Relaxed point defects in Ta3N5 (Cmcm)

Each is one defect in a periodic cell, named by the atoms that it adds and removes. Nearby atoms may have rearranged, and its site needn't be the most stable one. Unless it was free, the lattice is the bulk crystal's, which may come from another functional.

N in place of one Ta atom (N51Ta29, charge -1, atomic moments summing to 0.7 μB), loosely relaxed in r2SCAN:
80
Lattice="0 -10.2603 0 0 0 10.2961 -9.6818 -5.1302 0" pbc="T T T"
Ta -9.673 -6.67 0.547
Ta -3.868 -11.61 0.612
N -0.001 -7.073 0.575
Ta -5.799 -6.478 0.611
N -5.775 -12.236 0.71
Ta -7.779 -11.677 0.724
N -3.903 -7.115 0.699
Ta -1.895 -6.544 0.725
N -7.734 -7.091 0.767
N -1.939 -1.957 0.767
N -7.772 -9.769 1.219
N -3.877 -9.766 1.227
N -5.811 -4.632 1.226
N -1.91 -4.636 1.217
N -0.007 -9.791 1.397
Ta -5.799 -13.325 2.572
N -7.611 -12.506 2.571
N -0.003 -9.335 2.569
Ta -7.734 -8.24 2.572
Ta -3.891 -8.2 2.573
N -9.679 -7.553 2.571
N -5.817 -7.523 2.57
N -2.08 -7.368 2.571
Ta -1.957 -3.11 2.571
N -3.859 -2.404 2.57
N -0.01 -9.789 3.733
N -7.763 -9.766 3.925
N -3.871 -9.766 3.917
N -5.806 -4.633 3.921
N -1.907 -4.635 3.928
N -5.776 -12.236 4.431
Ta -7.782 -11.675 4.424
N -7.735 -7.085 4.37
N -3.904 -7.117 4.442
Ta -1.894 -6.542 4.417
N -1.941 -1.954 4.373
Ta -3.87 -11.609 4.536
Ta -5.802 -6.479 4.536
N -0.001 -7.076 4.57
Ta -9.676 -6.672 4.602
Ta -7.727 -8.939 5.773
Ta -3.891 -8.869 5.753
Ta -0.005 -8.721 5.794
Ta -1.961 -3.805 5.774
Ta -5.796 -3.738 5.753
N -7.721 -13.417 5.905
N -9.678 -8.262 5.878
N -5.831 -8.297 5.934
N -1.957 -8.292 5.907
N -3.849 -3.171 5.931
N -9.675 -5.561 6.269
N -7.705 -10.74 6.385
N -3.864 -10.733 6.37
N -5.814 -5.599 6.371
N -1.989 -5.61 6.384
N -5.78 -12.929 7.721
Ta -3.821 -12.251 7.723
Ta -7.668 -12.239 7.723
N -7.789 -7.77 7.72
N -3.895 -7.812 7.722
N -0.001 -7.822 7.719
Ta -5.836 -7.123 7.722
Ta -1.99 -7.105 7.72
Ta -9.667 -7.001 7.723
N -1.885 -2.637 7.719
N -7.689 -10.739 9.052
N -3.855 -10.733 9.069
N -5.814 -5.6 9.066
N -1.989 -5.61 9.053
N -9.672 -5.561 9.167
N -7.724 -13.417 9.536
N -5.832 -8.298 9.509
N -1.956 -8.291 9.537
N -3.85 -3.174 9.51
N -9.68 -8.265 9.557
Ta -7.73 -8.939 9.671
Ta -3.894 -8.867 9.684
Ta -0.008 -8.724 9.661
Ta -1.962 -3.806 9.67
Ta -5.799 -3.741 9.686

N in place of one Ta atom (N51Ta29, charge -3, atomic moments summing to 0.7 μB), loosely relaxed in r2SCAN:
80
Lattice="0 -10.2603 0 0 0 10.2961 -9.6818 -5.1302 0" pbc="T T T"
Ta -3.862 -11.61 0.604
N 0 -7.056 0.634
Ta -9.676 -6.564 0.61
Ta -5.809 -6.48 0.607
N -5.768 -12.238 0.695
Ta -7.782 -11.675 0.714
N -3.911 -7.117 0.683
Ta -1.893 -6.542 0.714
N -7.735 -7.099 0.763
N -1.939 -1.961 0.765
N -7.763 -9.768 1.219
N -3.867 -9.766 1.226
N -5.815 -4.633 1.224
N -1.92 -4.635 1.217
N -9.68 -14.943 1.386
Ta -5.795 -13.317 2.572
N -7.566 -12.459 2.572
N -0.011 -9.136 2.579
Ta -7.745 -8.233 2.57
Ta -3.895 -8.191 2.572
N -9.679 -7.57 2.561
N -5.816 -7.522 2.571
N -2.13 -7.314 2.571
Ta -1.947 -3.103 2.571
N -3.86 -2.406 2.571
N -0.003 -9.832 3.731
N -7.765 -9.768 3.922
N -3.872 -9.766 3.918
N -5.812 -4.632 3.921
N -1.912 -4.635 3.925
N -5.767 -12.237 4.446
Ta -7.783 -11.676 4.43
N -7.739 -7.097 4.373
Ta -1.897 -6.541 4.427
N -1.935 -1.962 4.375
Ta -3.86 -11.61 4.542
N -3.914 -7.116 4.456
N -0.002 -7.069 4.515
Ta -5.816 -6.477 4.54
Ta -9.677 -6.532 4.564
Ta -0.006 -8.783 5.666
Ta -7.755 -8.936 5.762
Ta -3.89 -8.865 5.762
Ta -1.93 -3.803 5.768
Ta -5.798 -3.736 5.762
N -7.728 -13.419 5.89
N -9.677 -8.284 5.912
N -5.833 -8.303 5.935
N -1.95 -8.293 5.896
N -3.845 -3.175 5.93
N -9.673 -5.569 6.305
N -7.718 -10.744 6.384
N -3.862 -10.736 6.375
N -5.813 -5.602 6.376
N -1.969 -5.614 6.385
N -5.799 -12.955 7.72
N -9.679 -12.938 7.693
Ta -7.74 -12.265 7.718
Ta -3.837 -12.275 7.722
N -7.764 -7.782 7.724
N -3.878 -7.833 7.722
Ta -9.665 -7.067 7.736
Ta -5.819 -7.145 7.722
Ta -1.917 -7.136 7.717
N -1.909 -2.649 7.721
N -7.705 -10.745 9.055
N -3.859 -10.736 9.064
N -9.672 -5.575 9.136
N -5.818 -5.604 9.064
N -1.97 -5.614 9.054
N -7.741 -13.422 9.546
N -9.679 -8.283 9.529
N -5.826 -8.306 9.509
N -1.938 -8.293 9.541
N -3.852 -3.181 9.51
Ta -7.746 -8.935 9.67
Ta -3.881 -8.864 9.675
Ta -1.941 -3.805 9.669
Ta -5.809 -3.737 9.677
Ta -0.006 -8.815 9.825

N in place of one Ta atom (N51Ta29, charge -5, atomic moments summing to 0.8 μB), loosely relaxed in r2SCAN:
80
Lattice="0 -10.2603 0 0 0 10.2961 -9.6818 -5.1302 0" pbc="T T T"
N -9.655 -12.11 0.475
Ta -3.853 -11.671 0.589
Ta -1.868 -6.554 0.587
Ta -9.662 -6.473 0.605
Ta -5.795 -6.509 0.631
N -5.766 -12.292 0.708
Ta -7.787 -11.699 0.698
N -1.927 -1.93 0.741
N -7.726 -7.114 0.762
N -3.877 -7.131 0.771
N -9.64 -14.956 1.187
N -7.753 -9.794 1.227
N -3.966 -9.827 1.211
N -5.807 -4.662 1.234
N -2.013 -4.584 1.174
Ta -5.813 -13.333 2.574
N -7.607 -12.495 2.576
Ta -7.785 -8.264 2.573
Ta -3.947 -8.345 2.573
N -1.982 -7.911 2.579
N -5.823 -7.577 2.572
N -1.533 -6.648 2.573
Ta -1.944 -3.141 2.571
N -0.006 -2.497 2.572
N -3.861 -2.408 2.572
N -7.746 -9.793 3.922
N -3.966 -9.825 3.939
N -5.808 -4.662 3.916
N -9.63 -14.958 3.966
N -2.004 -4.583 3.97
N -5.765 -12.292 4.438
N -7.726 -7.117 4.382
N -3.881 -7.131 4.377
N -1.928 -1.928 4.402
Ta -7.787 -11.699 4.453
Ta -9.665 -6.478 4.545
Ta -5.796 -6.508 4.522
Ta -3.853 -11.668 4.564
Ta -1.867 -6.559 4.557
N -9.655 -12.109 4.674
Ta -9.659 -14.037 5.615
Ta -7.736 -8.948 5.76
Ta -3.881 -8.897 5.761
Ta -5.799 -3.767 5.763
Ta -1.912 -3.799 5.77
N -7.712 -13.46 5.908
N -9.659 -8.351 5.918
N -5.804 -8.302 5.911
N -1.946 -8.325 5.91
N -3.847 -3.175 5.935
N -7.63 -10.757 6.389
N -3.858 -10.75 6.389
N -9.659 -5.628 6.404
N -5.773 -5.635 6.371
N -1.957 -5.617 6.411
N -5.787 -13.002 7.723
N -9.658 -12.874 7.72
Ta -7.733 -12.282 7.724
N -3.877 -7.882 7.724
N -7.717 -7.837 7.724
Ta -5.79 -7.171 7.726
Ta -1.861 -7.186 7.722
Ta -9.645 -7.135 7.723
N -1.916 -2.645 7.722
Ta -3.833 -2.034 7.724
N -9.65 -5.631 9.039
N -1.952 -5.615 9.031
N -7.626 -10.757 9.057
N -3.856 -10.749 9.055
N -5.775 -5.635 9.072
N -7.715 -13.461 9.538
N -9.66 -8.351 9.526
N -5.803 -8.304 9.538
N -1.944 -8.324 9.537
N -3.849 -3.177 9.511
Ta -7.739 -8.946 9.681
Ta -3.881 -8.896 9.68
Ta -5.802 -3.766 9.68
Ta -1.915 -3.794 9.67
Ta -9.662 -14.038 9.831

Ta in place of one N atom (N49Ta31, charge +2), loosely relaxed in r2SCAN:
80
Lattice="0 -10.2603 0 0 0 10.2961 -9.6818 -5.1302 0" pbc="T T T"
Ta -9.623 -6.537 0.548
Ta -7.728 -11.677 0.631
Ta -3.876 -11.699 0.572
Ta -5.783 -6.55 0.623
Ta -1.911 -6.492 0.588
N -9.672 -12.245 0.736
N -5.792 -12.252 0.786
N -3.842 -7.131 0.751
N -7.745 -7.118 0.856
N -1.874 -1.838 0.958
N -7.718 -9.821 1.209
N -0.245 -9.789 1.243
N -5.815 -4.701 1.212
N -1.867 -4.627 1.157
N -3.553 -9.828 1.251
N -7.766 -12.756 2.571
Ta -1.85 -10.449 2.582
Ta -7.611 -8.295 2.567
Ta -3.7 -8.203 2.574
Ta -0.095 -8.169 2.567
N -5.739 -7.682 2.57
N -1.911 -7.245 2.569
Ta -5.851 -3.193 2.573
Ta -2.032 -3.184 2.573
N -3.892 -2.626 2.574
N -7.741 -9.821 3.935
N -3.57 -9.831 3.886
N -0.23 -9.795 3.894
N -5.815 -4.701 3.934
N -1.87 -4.636 3.977
N -1.88 -1.844 4.199
N -7.74 -7.115 4.284
N -9.676 -12.253 4.408
N -5.797 -12.256 4.36
N -3.839 -7.138 4.392
Ta -7.732 -11.68 4.512
Ta -5.785 -6.554 4.52
Ta -3.878 -11.698 4.573
Ta -9.618 -6.541 4.588
Ta -1.912 -6.497 4.566
Ta -9.661 -14.038 5.77
Ta -7.729 -8.968 5.764
Ta -3.853 -8.92 5.777
Ta -5.783 -3.815 5.767
Ta -1.9 -3.816 5.797
N -7.722 -13.466 5.89
N -9.657 -8.295 5.9
N -5.791 -8.344 5.872
N -1.915 -8.28 5.918
N -3.831 -3.177 5.879
N -7.735 -10.793 6.378
N -3.893 -10.774 6.372
N -5.769 -5.669 6.368
N -9.578 -5.629 6.379
N -1.925 -5.606 6.425
N -9.656 -13.02 7.72
N -5.779 -13.027 7.723
Ta -7.7 -12.326 7.721
N -7.706 -7.88 7.722
N -3.857 -7.925 7.718
Ta -9.624 -7.175 7.717
Ta -5.792 -7.194 7.72
Ta -1.909 -7.202 7.721
N -1.906 -2.672 7.717
Ta -3.839 -2.044 7.721
N -1.933 -5.61 9.014
N -7.748 -10.791 9.059
N -3.913 -10.774 9.067
N -5.773 -5.667 9.07
N -9.58 -5.624 9.055
N -9.659 -8.29 9.541
N -1.917 -8.277 9.52
N -7.72 -13.463 9.557
N -5.789 -8.344 9.569
Ta -1.901 -3.821 9.624
N -3.826 -3.171 9.567
Ta -9.664 -14.035 9.665
Ta -7.731 -8.962 9.672
Ta -3.852 -8.921 9.671
Ta -5.786 -3.813 9.671

Ta in place of one N atom (N49Ta31, charge +4), loosely relaxed in r2SCAN:
80
Lattice="0 -10.2603 0 0 0 10.2961 -9.6818 -5.1302 0" pbc="T T T"
Ta -7.77 -11.699 0.584
Ta -3.867 -11.671 0.604
Ta -5.806 -6.566 0.608
Ta -1.983 -6.507 0.611
Ta -0.062 -1.411 0.589
N -5.819 -12.266 0.773
N -3.91 -7.098 0.774
N -0.031 -7.097 0.772
N -1.929 -1.975 0.813
N -7.813 -9.804 1.124
N -3.81 -9.815 1.197
N -7.819 -6.892 1.166
N -1.967 -4.663 1.207
N -9.448 -14.892 1.256
N -6.126 -4.68 1.273
Ta -5.811 -13.311 2.57
N -7.767 -12.777 2.572
Ta -7.589 -8.479 2.57
Ta -3.842 -8.349 2.57
Ta -0.075 -8.129 2.571
N -5.773 -7.825 2.57
N -1.981 -7.541 2.571
Ta -7.85 -5.256 2.578
Ta -2.003 -3.15 2.568
N -3.865 -2.468 2.571
N -9.441 -14.89 3.889
N -3.813 -9.813 3.948
N -6.129 -4.682 3.866
N -1.935 -4.66 3.937
N -7.819 -9.803 4.02
N -7.822 -6.899 3.986
N -1.931 -1.976 4.327
N -5.819 -12.267 4.367
N -3.91 -7.093 4.364
N -0.033 -7.098 4.37
Ta -3.867 -11.669 4.539
Ta -5.806 -6.567 4.537
Ta -1.984 -6.503 4.537
Ta -7.773 -11.702 4.559
Ta -0.065 -1.409 4.554
Ta -3.915 -8.932 5.773
Ta -0.045 -8.909 5.777
N -5.885 -8.292 5.844
Ta -5.822 -3.788 5.779
Ta -1.932 -3.802 5.776
N -7.764 -13.421 5.888
Ta -7.78 -9.013 5.862
N -9.66 -8.262 5.871
N -1.972 -8.31 5.892
N -3.879 -3.198 5.878
N -5.795 -5.648 6.346
N -7.759 -10.813 6.42
N -3.943 -10.779 6.379
N -1.935 -5.633 6.387
N -0.083 -0.492 6.364
N -5.818 -13.087 7.72
Ta -7.763 -12.384 7.719
N -7.763 -7.862 7.722
N -3.926 -7.866 7.719
N -0.027 -7.904 7.717
Ta -5.83 -7.15 7.718
Ta -1.972 -7.185 7.722
N -1.94 -2.718 7.721
Ta -3.872 -2.052 7.72
Ta -0.017 -2.016 7.722
N -7.759 -10.815 9.02
N -3.949 -10.779 9.059
N -5.791 -5.648 9.092
N -1.925 -5.635 9.054
N -0.066 -0.492 9.075
N -7.767 -13.422 9.55
N -1.972 -8.315 9.545
Ta -7.779 -9.014 9.568
N -9.66 -8.267 9.573
N -5.886 -8.291 9.6
N -3.879 -3.197 9.564
Ta -3.916 -8.929 9.668
Ta -0.043 -8.908 9.667
Ta -5.821 -3.789 9.654
Ta -1.935 -3.8 9.662

Ta in place of one N atom (N49Ta31, charge +6), loosely relaxed in r2SCAN:
80
Lattice="0 -10.2603 0 0 0 10.2961 -9.6818 -5.1302 0" pbc="T T T"
Ta -7.681 -11.652 0.535
Ta -2.013 -6.526 0.54
Ta -0.004 -1.278 0.499
Ta -3.846 -11.603 0.611
Ta -5.844 -6.46 0.605
N -5.776 -12.18 0.779
N -3.913 -7.034 0.791
N -9.681 -12.056 0.867
N -7.831 -7.043 0.91
N -1.858 -1.935 0.91
N -9.656 -14.835 1.166
N -3.823 -9.75 1.202
N -5.857 -4.616 1.21
N -8.079 -9.778 1.255
N -1.566 -4.659 1.261
Ta -5.879 -13.37 2.571
N -7.789 -12.566 2.573
Ta -9.669 -10.465 2.577
Ta -3.819 -8.253 2.57
Ta -0.016 -8.298 2.575
Ta -7.603 -8.21 2.569
N -5.768 -7.712 2.571
N -1.905 -7.501 2.573
Ta -2.08 -3.091 2.569
N -3.921 -2.557 2.57
N -8.082 -9.775 3.885
N -3.818 -9.75 3.943
N -1.57 -4.66 3.879
N -5.855 -4.616 3.936
N -9.675 -14.841 3.977
N -7.835 -7.045 4.23
N -1.855 -1.942 4.234
N -9.68 -12.05 4.281
N -5.772 -12.174 4.358
N -3.916 -7.034 4.35
Ta -3.847 -11.603 4.534
Ta -5.845 -6.463 4.539
Ta -7.677 -11.649 4.609
Ta -2.018 -6.524 4.604
Ta -0.005 -1.279 4.649
Ta -9.68 -13.933 5.789
Ta -7.769 -8.86 5.781
Ta -3.909 -8.877 5.773
Ta -5.77 -3.738 5.769
Ta -1.903 -3.728 5.79
N -7.733 -13.327 5.888
N -5.846 -8.26 5.856
N -9.676 -8.185 5.926
N -1.94 -8.194 5.88
N -3.825 -3.129 5.852
N -7.64 -10.676 6.381
N -3.833 -10.729 6.366
N -5.85 -5.595 6.363
N -2.048 -5.552 6.373
N 0 -0.387 6.411
N -5.771 -12.952 7.721
N -9.678 -12.866 7.716
Ta -7.697 -12.224 7.721
Ta -3.847 -12.246 7.719
N -7.748 -7.846 7.719
N -3.894 -7.827 7.72
Ta -9.662 -7.113 7.721
Ta -5.814 -7.115 7.721
Ta -1.964 -7.092 7.719
N -1.918 -2.74 7.722
N -0.02 -0.394 9.035
N -7.65 -10.678 9.054
N -3.835 -10.73 9.072
N -5.846 -5.595 9.075
N -2.046 -5.552 9.063
N -7.738 -13.329 9.546
N -9.674 -8.182 9.518
Ta -9.68 -13.938 9.646
N -5.845 -8.262 9.585
N -1.939 -8.194 9.556
Ta -1.906 -3.728 9.644
N -3.826 -3.132 9.593
Ta -7.768 -8.862 9.661
Ta -3.91 -8.877 9.666
Ta -5.769 -3.735 9.671

Ta in place of one N atom (N49Ta31, charge +8), loosely relaxed in r2SCAN:
80
Lattice="0 -10.2603 0 0 0 10.2961 -9.6818 -5.1302 0" pbc="T T T"
Ta -0.001 -1.276 0.447
Ta -7.651 -11.65 0.544
Ta -2.026 -6.523 0.545
Ta -3.847 -11.595 0.597
Ta -5.831 -6.464 0.593
N -5.765 -12.144 0.806
N -3.917 -7.014 0.793
N -9.681 -11.988 1.003
N -7.855 -7.065 0.962
N -1.824 -1.929 0.971
N -9.653 -14.829 1.112
N -3.813 -9.746 1.189
N -5.873 -4.616 1.19
N -8.131 -9.776 1.271
N -1.561 -4.653 1.273
N -7.784 -12.654 2.572
Ta -9.676 -10.556 2.57
Ta -0.009 -8.419 2.57
Ta -3.779 -8.297 2.573
Ta -7.509 -8.234 2.572
N -5.728 -7.724 2.568
N -1.901 -7.548 2.57
Ta -5.915 -3.163 2.57
Ta -2.181 -3.103 2.572
N -3.957 -2.589 2.572
N -8.123 -9.777 3.867
N -1.564 -4.652 3.865
N -9.644 -14.827 4.036
N -3.798 -9.745 3.955
N -5.861 -4.616 3.955
N -7.858 -7.063 4.175
N -0.001 -6.862 4.152
N -1.822 -1.933 4.172
N -5.766 -12.142 4.336
N -3.919 -7.017 4.347
Ta -3.853 -11.597 4.547
Ta -5.833 -6.463 4.547
Ta -7.655 -11.647 4.596
Ta -2.026 -6.518 4.596
Ta -0.004 -1.275 4.697
Ta -9.679 -13.943 5.847
Ta -7.772 -8.853 5.792
Ta -3.901 -8.866 5.781
Ta -5.78 -3.738 5.779
Ta -1.912 -3.729 5.796
N -3.828 -3.117 5.837
N -7.747 -13.302 5.873
N -9.68 -8.167 5.914
N -5.85 -8.249 5.851
N -1.924 -8.18 5.87
N -7.631 -10.669 6.366
N -3.83 -10.722 6.371
N -5.868 -5.591 6.37
N -2.05 -5.545 6.366
N -0.016 -0.391 6.446
N -9.674 -12.854 7.721
N -5.779 -12.946 7.721
Ta -7.682 -12.193 7.719
Ta -3.849 -12.239 7.721
N -7.754 -7.872 7.722
N -3.89 -7.816 7.719
Ta -9.675 -7.137 7.72
Ta -5.819 -7.113 7.719
Ta -1.974 -7.072 7.72
N -1.926 -2.751 7.719
N -0.01 -0.393 8.998
N -7.621 -10.67 9.071
N -3.814 -10.722 9.069
N -5.86 -5.589 9.066
N -2.047 -5.547 9.069
N -0.002 -3.04 9.526
Ta -9.678 -13.944 9.587
N -7.751 -13.302 9.568
N -5.849 -8.248 9.592
N -1.926 -8.18 9.567
Ta -1.912 -3.734 9.649
N -3.829 -3.12 9.606
Ta -7.773 -8.854 9.651
Ta -3.903 -8.865 9.66
Ta -5.777 -3.737 9.662

Ta in place of one N atom (N49Ta31, charge -2), loosely relaxed in r2SCAN:
80
Lattice="0 -10.2603 0 0 0 10.2961 -9.6818 -5.1302 0" pbc="T T T"
Ta -3.898 -11.651 0.62
Ta -1.736 -6.646 0.613
Ta -5.76 -6.523 0.617
Ta -7.838 -11.662 0.67
N -7.761 -7.126 0.75
N -1.927 -1.984 0.739
Ta -0.002 -1.329 0.689
N -5.836 -12.219 0.761
N -3.855 -7.075 0.8
N -5.827 -4.654 1.242
N -9.676 -14.928 1.316
N -7.76 -9.797 1.263
N -3.88 -9.788 1.254
N -1.924 -4.693 1.26
Ta -7.759 -8.255 2.547
Ta -1.949 -3.171 2.537
Ta -5.829 -3.094 2.546
N -7.79 -12.665 2.574
Ta -0.007 -8.253 2.603
Ta -3.874 -8.213 2.554
N -5.813 -7.579 2.588
N -1.886 -7.556 2.552
N -3.885 -2.446 2.579
N -0.007 -2.446 2.605
N -7.742 -9.781 3.939
N -3.859 -9.791 3.917
N -5.828 -4.655 3.917
N -1.946 -4.659 3.942
N -0.004 -9.786 3.967
N -5.823 -12.242 4.397
N -7.746 -7.099 4.393
N -3.857 -7.104 4.376
N -0.001 -7.089 4.442
N -1.94 -1.985 4.406
Ta -7.748 -11.623 4.548
Ta -3.872 -11.642 4.503
Ta -5.802 -6.501 4.521
Ta -0.004 -1.419 4.549
Ta -1.921 -6.49 4.56
Ta -0.007 -8.916 5.733
Ta -7.736 -8.88 5.76
Ta -3.886 -8.92 5.768
Ta -5.802 -3.776 5.767
Ta -1.952 -3.748 5.775
N -7.751 -13.453 5.942
N -9.68 -8.28 5.917
N -5.815 -8.296 5.894
N -1.934 -8.333 5.929
N -3.868 -3.173 5.902
N -3.903 -10.761 6.366
N -7.747 -10.734 6.377
N -5.781 -5.627 6.369
N -1.924 -5.611 6.382
N -0.003 -0.485 6.414
N -5.756 -13.032 7.71
Ta -7.663 -12.289 7.72
Ta -3.869 -12.276 7.739
N -3.93 -7.921 7.701
N -7.74 -7.814 7.75
Ta -5.795 -7.152 7.739
Ta -2.016 -7.181 7.732
N -1.942 -2.68 7.736
Ta -0.001 -1.998 7.748
N -9.678 -12.621 7.819
Ta -0.006 -5.664 9.01
N -7.451 -10.758 9.063
N -3.885 -10.743 9.083
N -5.79 -5.613 9.076
N -2.226 -5.645 9.051
N -0.003 -0.546 9.129
N -0.011 -3.559 9.413
N -7.76 -13.468 9.543
N -1.939 -8.366 9.521
N -5.77 -8.252 9.553
N -3.92 -3.139 9.554
Ta -7.682 -8.899 9.692
Ta -3.865 -8.895 9.728
Ta -5.807 -3.77 9.712
Ta -2.008 -3.802 9.747
Ta -9.662 -13.995 9.761

Ta in place of one N atom (N49Ta31, charge -4), loosely relaxed in r2SCAN:
80
Lattice="0 -10.2603 0 0 0 10.2961 -9.6818 -5.1302 0" pbc="T T T"
Ta -7.852 -11.789 0.602
Ta -3.875 -11.644 0.624
Ta -1.82 -6.673 0.585
Ta -5.792 -6.511 0.59
Ta -9.676 -6.436 0.635
N -1.915 -1.984 0.738
N -5.787 -12.247 0.775
N -7.759 -7.128 0.759
N -3.904 -7.106 0.794
N -9.677 -14.938 1.33
N -7.714 -9.826 1.276
N -3.857 -9.789 1.265
N -5.863 -4.664 1.257
N -2.006 -4.691 1.293
Ta -7.762 -8.288 2.53
Ta -0.011 -8.234 2.547
Ta -1.942 -3.171 2.535
Ta -5.825 -13.339 2.56
N -7.771 -12.651 2.583
Ta -3.888 -8.201 2.571
N -5.813 -7.585 2.606
N -1.916 -7.466 2.583
N -3.87 -2.436 2.593
N -0.004 -2.44 2.614
N -7.761 -9.786 3.942
N -3.862 -9.782 3.919
N -5.806 -4.65 3.917
N 0 -9.764 3.966
N -1.895 -4.645 3.951
N -5.806 -12.233 4.402
N -7.747 -7.099 4.388
N -3.874 -7.095 4.395
N -1.936 -1.959 4.405
N -9.678 -12.209 4.451
Ta -7.747 -11.621 4.546
Ta -3.854 -11.634 4.522
Ta -5.813 -6.5 4.517
Ta -1.914 -6.491 4.536
Ta -0.002 -1.408 4.522
Ta -0.007 -8.899 5.743
Ta -7.751 -8.886 5.779
Ta -3.894 -8.909 5.773
Ta -5.787 -3.77 5.775
Ta -1.933 -3.76 5.793
N -7.736 -13.464 5.926
N -9.676 -8.273 5.897
N -5.827 -8.295 5.888
N -1.947 -8.327 5.915
N -3.849 -3.167 5.893
N -3.885 -10.751 6.377
N -7.732 -10.741 6.377
N -5.799 -5.621 6.371
N -1.962 -5.607 6.379
N -0.003 -0.472 6.398
N -5.722 -13.027 7.688
Ta -7.662 -12.336 7.73
N -3.955 -7.913 7.692
N -7.752 -7.813 7.733
N -0.002 -7.482 7.75
Ta -2.024 -7.193 7.736
Ta -5.821 -7.15 7.74
N -1.918 -2.672 7.734
Ta -3.843 -12.278 7.756
Ta -9.672 -7.081 7.761
N -7.451 -10.788 9.038
Ta -0.008 -5.709 9.006
N -2.241 -5.647 9.026
N -3.918 -10.75 9.09
N -9.665 -5.671 9.128
N -5.74 -5.622 9.081
N -9.677 -8.694 9.439
N -7.696 -13.537 9.47
N -1.985 -8.418 9.471
N -5.799 -8.266 9.537
N -3.884 -3.138 9.549
Ta -3.884 -8.895 9.733
Ta -5.797 -3.754 9.734
Ta -7.694 -8.96 9.762
Ta -1.977 -3.829 9.784
Ta -0.009 -8.668 9.911

Ta in place of one N atom (N49Ta31, charge +3, atomic moments summing to 0.6 μB), loosely relaxed in r2SCAN:
80
Lattice="0 -10.2603 0 0 0 10.2961 -9.6818 -5.1302 0" pbc="T T T"
Ta -3.886 -11.698 0.544
Ta -9.623 -6.534 0.506
Ta -7.728 -11.675 0.627
Ta -5.788 -6.541 0.607
Ta -1.912 -6.486 0.599
N -9.676 -12.248 0.74
N -5.793 -12.252 0.782
N -3.85 -7.156 0.753
N -7.753 -7.115 0.874
N -1.875 -1.86 0.916
N -7.71 -9.82 1.207
N -0.232 -9.796 1.242
N -5.807 -4.699 1.21
N -1.878 -4.627 1.168
N -3.509 -9.846 1.265
N -7.765 -12.753 2.571
Ta -1.801 -10.521 2.581
Ta -7.568 -8.302 2.567
Ta -3.719 -8.218 2.572
Ta -0.078 -8.181 2.568
N -5.731 -7.698 2.57
N -1.919 -7.292 2.57
Ta -5.856 -3.192 2.572
Ta -2.056 -3.146 2.573
N -3.903 -2.607 2.576
N -7.733 -9.82 3.936
N -3.518 -9.849 3.873
N -0.218 -9.801 3.897
N -5.808 -4.7 3.934
N -1.879 -4.634 3.968
N -1.877 -1.863 4.239
N -7.748 -7.114 4.267
N -9.679 -12.252 4.403
N -5.797 -12.255 4.365
N -3.849 -7.161 4.388
Ta -7.734 -11.675 4.515
Ta -5.79 -6.544 4.537
Ta -3.889 -11.699 4.6
Ta -9.617 -6.538 4.637
Ta -1.914 -6.49 4.555
Ta -9.663 -14.021 5.77
Ta -7.723 -8.969 5.766
Ta -3.842 -8.905 5.782
Ta -5.789 -3.81 5.767
Ta -1.903 -3.816 5.789
N -7.723 -13.461 5.889
N -9.655 -8.289 5.902
N -5.791 -8.339 5.877
N -1.915 -8.274 5.918
N -3.833 -3.167 5.881
N -7.737 -10.791 6.378
N -3.921 -10.765 6.367
N -5.778 -5.667 6.37
N -9.583 -5.614 6.393
N -1.931 -5.606 6.419
N -9.657 -13.012 7.719
N -5.779 -13.026 7.721
Ta -7.7 -12.322 7.72
N -7.711 -7.881 7.722
N -3.856 -7.933 7.719
Ta -9.632 -7.181 7.72
Ta -5.801 -7.198 7.719
Ta -1.905 -7.191 7.72
N -1.911 -2.67 7.719
Ta -3.846 -2.04 7.721
N -9.582 -5.613 9.047
N -1.937 -5.61 9.023
N -7.746 -10.789 9.059
N -3.937 -10.765 9.073
N -5.783 -5.665 9.068
N -9.658 -8.286 9.54
N -1.916 -8.271 9.52
N -7.722 -13.458 9.555
N -5.79 -8.339 9.564
Ta -1.905 -3.82 9.634
N -3.831 -3.163 9.562
Ta -9.666 -14.017 9.665
Ta -7.725 -8.965 9.669
Ta -3.844 -8.902 9.659
Ta -5.792 -3.808 9.668
